Relaxed point defects in MoReB2 (I41md)

Each is one defect in a periodic cell, named by the atoms that it adds and removes. Nearby atoms may have rearranged, and its site needn't be the most stable one. Unless it was free, the lattice is the bulk crystal's, which may come from another functional.

One interstitial H atom (B36HMo18Re18), relaxed in r2SCAN with the lattice free:
73
Lattice="-9.3766 0 0 0 -9.3433 0 4.6883 4.6716 8.3676" pbc="T T T"
B -4.739 -1.549 0.427
B -1.491 -1.549 0.427
B -4.675 -7.793 0.48
B -1.555 -7.793 0.48
B -4.675 -4.649 0.48
B -1.555 -4.649 0.48
B -7.803 -7.754 0.577
B -7.803 -4.688 0.577
B -7.803 -1.549 0.576
Mo -3.115 -6.221 1.114
Mo -6.21 -6.221 1.197
Mo -0.02 -6.221 1.197
Mo -6.244 -3.142 1.172
Mo -3.115 -3.056 1.157
Mo 0.014 -3.142 1.172
Mo -6.244 0.043 1.172
Mo -3.115 -0.043 1.157
Mo 0.014 0.043 1.172
H -3.115 -1.549 2.252
Re -4.581 -4.696 2.982
Re -1.649 -4.696 2.982
Re 1.573 -4.746 3.024
Re -4.861 -1.549 3.031
Re -1.369 -1.549 3.031
Re 1.573 -1.549 3.013
Re -4.581 1.598 2.982
Re -1.649 1.598 2.982
Re 1.573 1.647 3.024
B -6.266 -3.157 3.632
B 0.036 -3.157 3.632
B -3.115 -3.084 3.639
B -3.115 -0.015 3.639
B -6.266 0.058 3.632
B 0.036 0.058 3.632
B -6.188 -6.221 3.654
B -3.115 -6.221 3.682
B -0.043 -6.221 3.654
B -4.649 -6.221 4.737
B -1.581 -6.221 4.737
B 1.573 -3.153 4.7
B -4.696 -3.105 4.676
B -1.535 -3.105 4.676
B -4.696 0.006 4.676
B -1.535 0.006 4.676
B 1.573 0.054 4.7
B 1.573 -6.221 4.759
Mo -3.115 -1.549 5.281
Mo -6.183 -4.67 5.361
Mo -0.047 -4.67 5.361
Mo -3.115 -4.641 5.38
Mo -6.302 -1.549 5.375
Mo 0.072 -1.549 5.375
Mo -3.115 1.542 5.38
Mo -6.183 1.571 5.361
Mo -0.047 1.571 5.361
Re 1.573 -3.214 7.185
Re -4.628 -3.007 7.165
Re -1.603 -3.007 7.165
Re -4.628 -0.092 7.165
Re -1.603 -0.092 7.165
Re 1.573 0.115 7.185
Re -4.576 3.122 7.19
Re -1.654 3.122 7.19
Re 1.573 3.122 7.179
B -0.041 -4.67 7.786
B 3.187 -4.67 7.786
B -3.115 -4.607 7.846
B 0.044 -1.549 7.792
B 3.102 -1.549 7.792
B -3.115 1.509 7.846
B -0.041 1.572 7.786
B 3.187 1.572 7.786
B -3.115 -1.549 7.897
